Relaxed structures from a DFT study of Ga on Al's site at the intrinsic stacking fault on (111) in Al (Fm-3m)

They can include metastable forms and reference structures, such as a clean host or a free molecule. Learned potentials proposed many of the starting structures, and made any amorphous part.

A guest at one site (Al131Ga), relaxed in r2SCAN:
132
Lattice="8.4746 -4.8928 0 0 9.7857 0 0 0 25.4309" pbc="T T T"
Al 5.65 -3.262 2.281
Al 1.412 -0.816 2.281
Al 4.238 -0.816 2.282
Al 7.062 -0.815 2.281
Al 0 1.631 2.281
Al 2.825 1.631 2.281
Al 5.65 1.631 2.281
Al 1.412 4.078 2.282
Al 4.237 4.077 2.281
Al 7.062 4.077 2.282
Al 0 6.524 2.281
Al 2.825 6.524 2.281
Al 7.062 -4.077 4.589
Al 2.825 -1.632 4.589
Al 5.649 -1.63 4.588
Al 1.412 0.815 4.588
Al 4.238 0.816 4.589
Al 7.062 0.815 4.59
Al -0.001 3.262 4.589
Al 2.825 3.262 4.589
Al 5.651 3.263 4.588
Al 1.412 5.707 4.588
Al 4.237 5.708 4.59
Al 0 8.154 4.589
Al 4.236 -2.445 6.903
Al 7.059 -2.445 6.9
Al 0 0 6.898
Al 2.825 0 6.898
Al 5.648 0.001 6.903
Al 1.412 2.446 6.898
Al 4.24 2.448 6.9
Al 7.064 2.447 6.903
Al 0 4.891 6.903
Al 2.825 4.891 6.903
Al 5.651 4.894 6.903
Al 1.412 7.336 6.9
Al 5.647 -3.259 9.205
Al 8.469 -3.258 9.195
Al 4.233 -0.813 9.208
Al 7.058 -0.814 9.205
Al 2.831 1.634 9.195
Al 5.653 1.634 9.205
Al 1.412 4.072 9.208
Al 4.242 4.078 9.205
Al 7.067 4.08 9.208
Al 0.001 6.52 9.205
Al 2.824 6.52 9.205
Al 1.412 8.963 9.195
Al 5.648 -1.63 11.526
Al 8.468 -1.626 11.524
Ga 1.412 0.815 11.501
Al 4.245 0.818 11.524
Al 7.062 0.815 11.525
Al 2.831 3.267 11.524
Al 5.652 3.263 11.526
Al 8.473 3.254 11.524
Al 1.412 5.706 11.526
Al 4.237 5.708 11.525
Al 7.055 5.711 11.524
Al 2.826 8.147 11.524
Al 5.647 -3.259 13.856
Al 8.473 -3.261 13.858
Al 4.231 -0.812 13.853
Al 7.058 -0.815 13.856
Al 2.826 1.632 13.858
Al 5.652 1.634 13.856
Al 1.412 4.07 13.853
Al 4.241 4.078 13.856
Al 7.069 4.081 13.853
Al 0.001 6.52 13.856
Al 2.824 6.52 13.856
Al 1.412 8.968 13.858
Al 7.062 -4.077 16.174
Al 2.825 -1.631 16.174
Al 5.648 -1.63 16.173
Al 1.412 0.815 16.169
Al 4.238 0.816 16.174
Al 7.062 0.815 16.173
Al -0.001 3.262 16.174
Al 2.825 3.262 16.174
Al 5.651 3.263 16.173
Al 1.412 5.707 16.173
Al 4.237 5.708 16.173
Al 0 8.154 16.174
Al 4.237 -2.446 18.476
Al 7.062 -2.446 18.476
Al 0.001 0.001 18.476
Al 2.824 0.001 18.476
Al 5.649 0 18.476
Al 1.412 2.445 18.476
Al 4.238 2.447 18.476
Al 7.062 2.447 18.476
Al 0 4.892 18.476
Al 2.825 4.892 18.476
Al 5.65 4.893 18.476
Al 1.412 7.339 18.476
Al 5.649 -3.262 20.788
Al 1.412 -0.815 20.788
Al 4.238 -0.816 20.787
Al 7.062 -0.815 20.788
Al 0 1.631 20.788
Al 2.825 1.631 20.788
Al 5.65 1.631 20.788
Al 1.412 4.078 20.787
Al 4.237 4.078 20.788
Al 7.062 4.077 20.787
Al 0 6.524 20.788
Al 2.825 6.523 20.788
Al 7.062 -4.077 23.095
Al 2.825 -1.631 23.095
Al 5.649 -1.631 23.096
Al 1.412 0.815 23.094
Al 4.237 0.815 23.095
Al 7.062 0.815 23.096
Al 0 3.262 23.095
Al 2.825 3.262 23.095
Al 5.65 3.262 23.096
Al 1.412 5.708 23.096
Al 4.237 5.708 23.096
Al 0 8.155 23.095
Al 4.237 -2.446 25.404
Al 7.062 -2.446 25.403
Al 0 0 25.403
Al 2.825 0 25.403
Al 5.65 0 25.404
Al 1.412 2.447 25.403
Al 4.238 2.447 25.403
Al 7.062 2.447 25.404
Al 0 4.893 25.404
Al 2.825 4.893 25.404
Al 5.65 4.893 25.404
Al 1.412 7.339 25.403

A guest at one site (Al131Ga), relaxed in r2SCAN:
132
Lattice="8.4746 -4.8928 0 0 9.7857 0 0 0 25.4309" pbc="T T T"
Al 5.65 -3.262 2.282
Al 1.412 -0.816 2.281
Al 4.237 -0.816 2.281
Al 7.061 -0.815 2.28
Al 0 1.631 2.281
Al 2.825 1.631 2.28
Al 5.65 1.631 2.281
Al 1.412 4.078 2.281
Al 4.238 4.078 2.281
Al 7.063 4.078 2.28
Al 0 6.524 2.282
Al 2.825 6.522 2.28
Al 7.064 -4.077 4.59
Al 5.649 -1.63 4.59
Al 8.472 -1.63 4.587
Al 1.413 0.816 4.586
Al 4.237 0.816 4.586
Al 7.061 0.816 4.59
Al 2.825 3.261 4.586
Al 5.652 3.263 4.587
Al 1.413 5.707 4.59
Al 4.237 5.707 4.59
Al 0.001 8.156 4.59
Al 2.825 8.152 4.587
Al 7.06 -2.444 6.903
Al 0.004 0.002 6.904
Al 2.825 -0.006 6.891
Al 5.646 0.002 6.904
Al 8.471 0.001 6.903
Al 1.407 2.45 6.891
Al 4.243 2.45 6.891
Al 7.064 2.449 6.903
Al 2.825 4.888 6.904
Al 5.653 4.894 6.903
Al 1.413 7.336 6.903
Al 4.236 7.336 6.903
Al 5.65 -3.262 9.207
Al 8.467 -3.262 9.207
Al 4.241 -0.822 9.207
Al 7.062 -0.815 9.208
Ga 2.825 1.631 9.186
Al 5.657 1.631 9.207
Al 1.409 4.084 9.207
Al 4.241 4.084 9.207
Al 7.062 4.077 9.208
Al 0 6.524 9.207
Al 2.825 6.523 9.208
Al 1.409 8.964 9.207
Al 2.825 -1.624 11.523
Al 5.653 -1.632 11.526
Al 1.411 0.815 11.53
Al 4.239 0.815 11.53
Al 7.064 0.813 11.526
Al 0.006 3.259 11.523
Al 2.825 3.263 11.53
Al 5.644 3.259 11.523
Al 8.471 3.261 11.526
Al 1.414 5.712 11.526
Al 4.236 5.712 11.526
Al 7.06 5.706 11.526
Al 5.65 -3.262 13.855
Al 1.412 -0.816 13.857
Al 4.238 -0.816 13.857
Al 7.064 -0.816 13.855
Al 0 1.631 13.857
Al 2.825 1.631 13.852
Al 5.65 1.631 13.857
Al 1.412 4.078 13.857
Al 4.237 4.078 13.857
Al 7.061 4.076 13.855
Al 0 6.524 13.855
Al 2.825 6.526 13.855
Al 7.062 -4.077 16.172
Al 2.825 -1.632 16.173
Al 5.65 -1.631 16.172
Al 1.413 0.816 16.173
Al 4.236 0.816 16.173
Al 7.062 0.815 16.172
Al -0.001 3.262 16.173
Al 2.825 3.261 16.173
Al 5.65 3.262 16.173
Al 1.413 5.708 16.172
Al 4.237 5.708 16.172
Al 0 8.155 16.172
Al 4.238 -2.447 18.475
Al 7.062 -2.447 18.475
Al 0 0 18.475
Al 2.825 0 18.476
Al 5.65 0 18.475
Al 1.412 2.446 18.476
Al 4.237 2.446 18.476
Al 7.063 2.446 18.475
Al 0 4.893 18.475
Al 2.825 4.893 18.475
Al 5.65 4.893 18.475
Al 1.412 7.339 18.475
Al 5.65 -3.262 20.788
Al 1.412 -0.816 20.787
Al 4.238 -0.816 20.787
Al 7.062 -0.815 20.788
Al 0 1.631 20.787
Al 2.825 1.631 20.787
Al 5.65 1.631 20.787
Al 1.413 4.078 20.787
Al 4.237 4.078 20.787
Al 7.063 4.078 20.788
Al 0 6.524 20.788
Al 2.825 6.523 20.788
Al 7.062 -4.078 23.095
Al 2.825 -1.631 23.094
Al 5.65 -1.631 23.095
Al 1.412 0.815 23.094
Al 4.238 0.815 23.094
Al 7.062 0.815 23.095
Al 0 3.262 23.094
Al 2.825 3.262 23.094
Al 5.65 3.262 23.094
Al 1.413 5.709 23.095
Al 4.237 5.709 23.095
Al 0 8.155 23.095
Al 4.237 -2.446 25.403
Al 7.062 -2.447 25.403
Al 0 0 25.403
Al 2.825 0 25.403
Al 5.65 0 25.403
Al 1.412 2.447 25.403
Al 4.238 2.447 25.403
Al 7.062 2.446 25.403
Al 0 4.893 25.403
Al 2.825 4.893 25.403
Al 5.65 4.893 25.403
Al 1.412 7.339 25.403

A guest at one site (Al131Ga), relaxed in r2SCAN:
132
Lattice="8.4746 -4.8928 0 0 9.7857 0 0 0 25.4309" pbc="T T T"
Al 5.648 -3.261 2.281
Al 1.412 -0.815 2.279
Al 4.236 -0.815 2.282
Al 7.063 -0.817 2.282
Al 0 1.63 2.279
Al 2.827 1.632 2.281
Al 5.651 1.632 2.282
Al 1.412 4.076 2.282
Al 4.239 4.078 2.282
Al 7.063 4.078 2.279
Al 0 6.522 2.281
Al 2.824 6.525 2.282
Al 7.058 -4.075 4.582
Al 2.821 -1.629 4.591
Al 5.647 -1.63 4.59
Al 1.416 0.818 4.582
Al 4.239 0.818 4.59
Al 7.063 0.813 4.59
Al 0 3.258 4.591
Al 2.828 3.262 4.59
Al 5.653 3.264 4.591
Al 1.411 5.705 4.59
Al 4.235 5.711 4.59
Al 0 8.15 4.582
Al 4.237 -2.446 6.903
Al 7.058 -2.44 6.903
Ga 0 0 6.906
Al 2.833 0 6.903
Al 5.65 0 6.902
Al 4.237 2.446 6.903
Al 7.058 2.44 6.903
Al 1.416 2.453 6.903
Al 0 4.893 6.903
Al 2.825 4.893 6.902
Al 5.642 4.893 6.903
Al 1.416 7.333 6.903
Al 5.654 -3.264 9.206
Al 1.417 -0.818 9.215
Al 4.24 -0.818 9.207
Al 7.063 -0.812 9.207
Al 0 1.636 9.215
Al 2.82 1.628 9.206
Al 5.646 1.63 9.207
Al 1.412 4.081 9.207
Al 4.235 4.075 9.207
Al 7.057 4.075 9.215
Al 0 6.529 9.206
Al 2.828 6.523 9.207
Al 7.062 -4.077 11.528
Al 2.827 -1.632 11.525
Al 5.651 -1.632 11.523
Al 1.412 0.815 11.528
Al 4.236 0.815 11.523
Al 7.062 0.817 11.523
Al 0 3.264 11.525
Al 2.824 3.261 11.523
Al 5.648 3.261 11.525
Al 1.412 5.71 11.523
Al 4.238 5.708 11.523
Al 0 8.155 11.528
Al 5.649 -3.261 13.854
Al 1.413 -0.816 13.857
Al 4.237 -0.815 13.853
Al 7.062 -0.815 13.853
Al 0 1.631 13.857
Al 2.826 1.631 13.854
Al 5.65 1.631 13.853
Al 1.413 4.077 13.853
Al 4.237 4.078 13.853
Al 7.062 4.077 13.857
Al 0 6.523 13.854
Al 2.825 6.524 13.853
Al 7.062 -4.077 16.172
Al 2.825 -1.631 16.171
Al 5.65 -1.631 16.171
Al 1.413 0.816 16.172
Al 4.238 0.815 16.171
Al 7.062 0.815 16.171
Al 0 3.262 16.171
Al 2.825 3.262 16.171
Al 5.649 3.262 16.171
Al 1.413 5.708 16.171
Al 4.237 5.708 16.171
Al 0 8.154 16.172
Al 4.237 -2.446 18.474
Al 7.062 -2.446 18.474
Al 0 0 18.474
Al 2.825 0 18.474
Al 5.65 0 18.474
Al 1.412 2.447 18.474
Al 4.238 2.447 18.474
Al 7.062 2.446 18.474
Al 0 4.893 18.474
Al 2.825 4.893 18.474
Al 5.65 4.893 18.474
Al 1.413 7.339 18.474
Al 5.65 -3.262 20.786
Al 1.413 -0.816 20.786
Al 4.237 -0.816 20.787
Al 7.062 -0.815 20.787
Al 0 1.631 20.786
Al 2.825 1.631 20.786
Al 5.65 1.631 20.787
Al 1.412 4.077 20.787
Al 4.237 4.077 20.787
Al 7.062 4.077 20.786
Al 0 6.524 20.786
Al 2.825 6.524 20.787
Al 7.062 -4.077 23.094
Al 2.825 -1.631 23.094
Al 5.65 -1.631 23.094
Al 1.413 0.816 23.094
Al 4.237 0.815 23.094
Al 7.062 0.816 23.094
Al 0 3.262 23.094
Al 2.825 3.262 23.094
Al 5.649 3.262 23.094
Al 1.413 5.708 23.094
Al 4.237 5.708 23.094
Al 0 8.154 23.094
Al 4.236 -2.446 25.402
Al 7.062 -2.446 25.403
Al 0 0 25.402
Al 2.825 0 25.403
Al 5.65 0 25.404
Al 1.413 2.446 25.403
Al 4.238 2.447 25.402
Al 7.062 2.446 25.403
Al 0 4.892 25.402
Al 2.825 4.893 25.404
Al 5.65 4.893 25.403
Al 1.412 7.339 25.403

A guest at one site (Al131Ga), relaxed in r2SCAN:
132
Lattice="8.4746 -4.8928 0 0 9.7857 0 0 0 25.4309" pbc="T T T"
Al 5.65 -3.262 2.282
Al 8.466 -3.262 2.282
Al 4.241 -0.823 2.282
Al 7.062 -0.815 2.282
Ga 2.825 1.631 2.284
Al 5.658 1.631 2.282
Al 1.408 4.084 2.282
Al 4.241 4.084 2.282
Al 7.062 4.077 2.282
Al 0 6.524 2.282
Al 2.825 6.524 2.282
Al 1.408 8.963 2.282
Al 2.825 -1.626 4.589
Al 5.653 -1.632 4.591
Al 1.409 0.813 4.599
Al 4.241 0.813 4.599
Al 7.064 0.813 4.591
Al 0.004 3.26 4.589
Al 2.825 3.266 4.599
Al 5.646 3.26 4.589
Al 8.472 3.261 4.591
Al 1.413 5.711 4.591
Al 4.236 5.711 4.591
Al 7.06 5.706 4.591
Al 4.237 -2.445 6.903
Al 7.063 -2.447 6.903
Al 2.825 0.001 6.907
Al 5.651 -0.001 6.904
Al 1.413 2.446 6.907
Al 4.237 2.446 6.907
Al 7.061 2.446 6.903
Al 0.001 4.892 6.903
Al 2.825 4.895 6.904
Al 5.649 4.892 6.903
Al 8.473 4.892 6.904
Al 1.413 7.34 6.903
Al 5.65 -3.262 9.207
Al 1.412 -0.816 9.207
Al 4.237 -0.816 9.207
Al 7.063 -0.816 9.208
Al 0 1.631 9.207
Al 2.825 1.631 9.208
Al 5.65 1.631 9.207
Al 1.412 4.078 9.207
Al 4.237 4.078 9.207
Al 7.061 4.077 9.208
Al 0 6.524 9.207
Al 2.825 6.525 9.208
Al 7.062 -4.077 11.524
Al 2.825 -1.631 11.524
Al 5.65 -1.631 11.524
Al 1.412 0.815 11.524
Al 4.238 0.815 11.524
Al 7.062 0.816 11.524
Al 0 3.262 11.524
Al 2.825 3.262 11.524
Al 5.65 3.262 11.524
Al 1.412 5.708 11.524
Al 4.237 5.708 11.524
Al 0 8.155 11.524
Al 5.65 -3.262 13.854
Al 1.412 -0.815 13.854
Al 4.237 -0.815 13.854
Al 7.062 -0.815 13.854
Al 0 1.631 13.854
Al 2.825 1.631 13.853
Al 5.65 1.631 13.854
Al 1.413 4.077 13.854
Al 4.237 4.077 13.854
Al 7.062 4.077 13.854
Al 0 6.524 13.854
Al 2.825 6.524 13.854
Al 7.062 -4.078 16.171
Al 2.825 -1.631 16.17
Al 5.65 -1.631 16.171
Al 1.412 0.815 16.17
Al 4.237 0.815 16.17
Al 7.062 0.815 16.171
Al 0 3.262 16.17
Al 2.825 3.262 16.17
Al 5.65 3.262 16.17
Al 1.412 5.709 16.171
Al 4.237 5.709 16.171
Al 0 8.155 16.171
Al 4.238 -2.446 18.473
Al 7.062 -2.447 18.473
Al 0 0 18.474
Al 2.825 0 18.473
Al 5.65 0 18.474
Al 1.412 2.446 18.473
Al 4.237 2.446 18.473
Al 7.062 2.446 18.473
Al 0 4.893 18.473
Al 2.825 4.893 18.474
Al 5.649 4.893 18.473
Al 1.412 7.339 18.473
Al 5.65 -3.262 20.787
Al 1.412 -0.815 20.786
Al 4.237 -0.815 20.786
Al 7.061 -0.815 20.785
Al 0 1.631 20.786
Al 2.825 1.631 20.785
Al 5.65 1.631 20.786
Al 1.412 4.077 20.786
Al 4.237 4.077 20.786
Al 7.063 4.078 20.785
Al 0 6.524 20.787
Al 2.825 6.523 20.785
Al 7.064 -4.077 23.094
Al 5.649 -1.63 23.094
Al 8.473 -1.63 23.093
Al 1.413 0.816 23.091
Al 4.237 0.816 23.091
Al 7.061 0.816 23.094
Al 2.825 3.261 23.091
Al 5.651 3.263 23.093
Al 1.413 5.707 23.094
Al 4.237 5.707 23.094
Al 0.001 8.156 23.094
Al 2.825 8.153 23.093
Al 7.06 -2.444 25.403
Al 0.004 0.002 25.404
Al 2.825 -0.004 25.395
Al 5.646 0.002 25.404
Al 8.471 0.001 25.403
Al 1.409 2.449 25.395
Al 4.241 2.449 25.395
Al 7.064 2.449 25.403
Al 2.825 4.888 25.404
Al 5.653 4.894 25.403
Al 1.413 7.336 25.403
Al 4.236 7.336 25.403

A guest at one site (Al131Ga), relaxed in r2SCAN:
132
Lattice="8.4746 -4.8928 0 0 9.7857 0 0 0 25.4309" pbc="T T T"
Al 5.654 -3.264 2.282
Al 1.416 -0.817 2.291
Al 4.239 -0.818 2.283
Al 7.063 -0.813 2.283
Al 0 1.635 2.291
Al 2.821 1.629 2.282
Al 5.647 1.63 2.283
Al 1.412 4.08 2.283
Al 4.235 4.075 2.283
Al 7.059 4.075 2.291
Al 0 6.528 2.282
Al 2.828 6.523 2.283
Al 7.063 -4.078 4.594
Al 2.826 -1.632 4.591
Al 5.651 -1.632 4.59
Al 1.412 0.815 4.594
Al 4.236 0.815 4.59
Al 7.063 0.817 4.59
Al 0 3.264 4.591
Al 2.824 3.261 4.59
Al 5.648 3.261 4.591
Al 1.412 5.709 4.59
Al 4.239 5.708 4.59
Al 0 8.156 4.594
Al 4.238 -2.447 6.905
Al 7.062 -2.446 6.904
Al 0 0 6.905
Al 2.825 0 6.904
Al 5.65 0 6.903
Al 1.412 2.447 6.904
Al 4.236 2.446 6.905
Al 7.062 2.446 6.904
Al 0 4.894 6.905
Al 2.825 4.893 6.903
Al 5.65 4.893 6.904
Al 1.413 7.339 6.904
Al 5.65 -3.262 9.207
Al 1.413 -0.816 9.207
Al 4.237 -0.815 9.207
Al 7.062 -0.816 9.207
Al 0 1.631 9.207
Al 2.825 1.631 9.207
Al 5.65 1.631 9.207
Al 1.412 4.077 9.207
Al 4.237 4.077 9.207
Al 7.062 4.077 9.207
Al 0 6.524 9.207
Al 2.825 6.524 9.207
Al 7.062 -4.077 11.524
Al 2.825 -1.631 11.524
Al 5.649 -1.631 11.524
Al 1.413 0.816 11.524
Al 4.237 0.816 11.524
Al 7.062 0.815 11.524
Al 0 3.262 11.524
Al 2.825 3.262 11.524
Al 5.65 3.262 11.524
Al 1.412 5.708 11.524
Al 4.237 5.709 11.524
Al 0 8.155 11.524
Al 5.65 -3.262 13.853
Al 1.413 -0.816 13.853
Al 4.237 -0.816 13.853
Al 7.062 -0.815 13.853
Al 0 1.631 13.853
Al 2.825 1.631 13.853
Al 5.649 1.631 13.853
Al 1.412 4.078 13.853
Al 4.237 4.077 13.853
Al 7.062 4.077 13.853
Al 0 6.524 13.853
Al 2.825 6.524 13.853
Al 7.062 -4.077 16.17
Al 2.825 -1.631 16.17
Al 5.65 -1.631 16.17
Al 1.413 0.816 16.17
Al 4.237 0.815 16.17
Al 7.062 0.816 16.17
Al 0 3.262 16.17
Al 2.825 3.262 16.17
Al 5.65 3.262 16.17
Al 1.412 5.708 16.17
Al 4.237 5.708 16.17
Al 0 8.154 16.17
Al 4.236 -2.446 18.472
Al 7.062 -2.446 18.473
Al 0 0 18.472
Al 2.825 0 18.473
Al 5.65 0 18.474
Al 1.413 2.447 18.473
Al 4.238 2.447 18.472
Al 7.062 2.446 18.473
Al 0 4.892 18.472
Al 2.825 4.893 18.474
Al 5.65 4.893 18.473
Al 1.412 7.339 18.473
Al 5.648 -3.261 20.785
Al 1.412 -0.815 20.783
Al 4.236 -0.815 20.787
Al 7.063 -0.817 20.787
Al 0 1.63 20.783
Al 2.826 1.632 20.785
Al 5.651 1.632 20.787
Al 1.412 4.076 20.787
Al 4.239 4.078 20.787
Al 7.063 4.078 20.783
Al 0 6.522 20.785
Al 2.824 6.525 20.787
Al 7.059 -4.075 23.086
Al 2.821 -1.629 23.095
Al 5.647 -1.63 23.094
Al 1.416 0.817 23.086
Al 4.239 0.818 23.094
Al 7.063 0.813 23.094
Al 0 3.257 23.095
Al 2.828 3.263 23.094
Al 5.654 3.264 23.095
Al 1.412 5.705 23.094
Al 4.235 5.71 23.094
Al 0 8.151 23.086
Al 4.237 -2.446 25.404
Al 7.058 -2.439 25.404
Ga 0 0 25.404
Al 2.833 0 25.404
Al 5.65 0 25.404
Al 4.237 2.446 25.404
Al 7.058 2.439 25.404
Al 1.417 2.453 25.404
Al 0 4.893 25.404
Al 2.825 4.893 25.404
Al 5.642 4.893 25.404
Al 1.417 7.332 25.404
